Relaxed crystal structures

Sc6Fe2Tl (Immm), relaxed in r2SCAN:
{"group": "Immm", "cell": {"a": 8.945, "b": 8.939, "c": 9.47}, "sites": [["Sc", "8l", 0, 0.2851, 0.2392], ["Sc", "8m", 0.2037, 0, 0.186], ["Sc", "8n", 0.2861, 0.3109, 0], ["Fe", "4g", 0, 0.1243, 0], ["Fe", "4i", 0, 0, 0.3844], ["Tl", "2b", 0, 0.5, 0.5], ["Tl", "2d", 0.5, 0, 0.5]]}
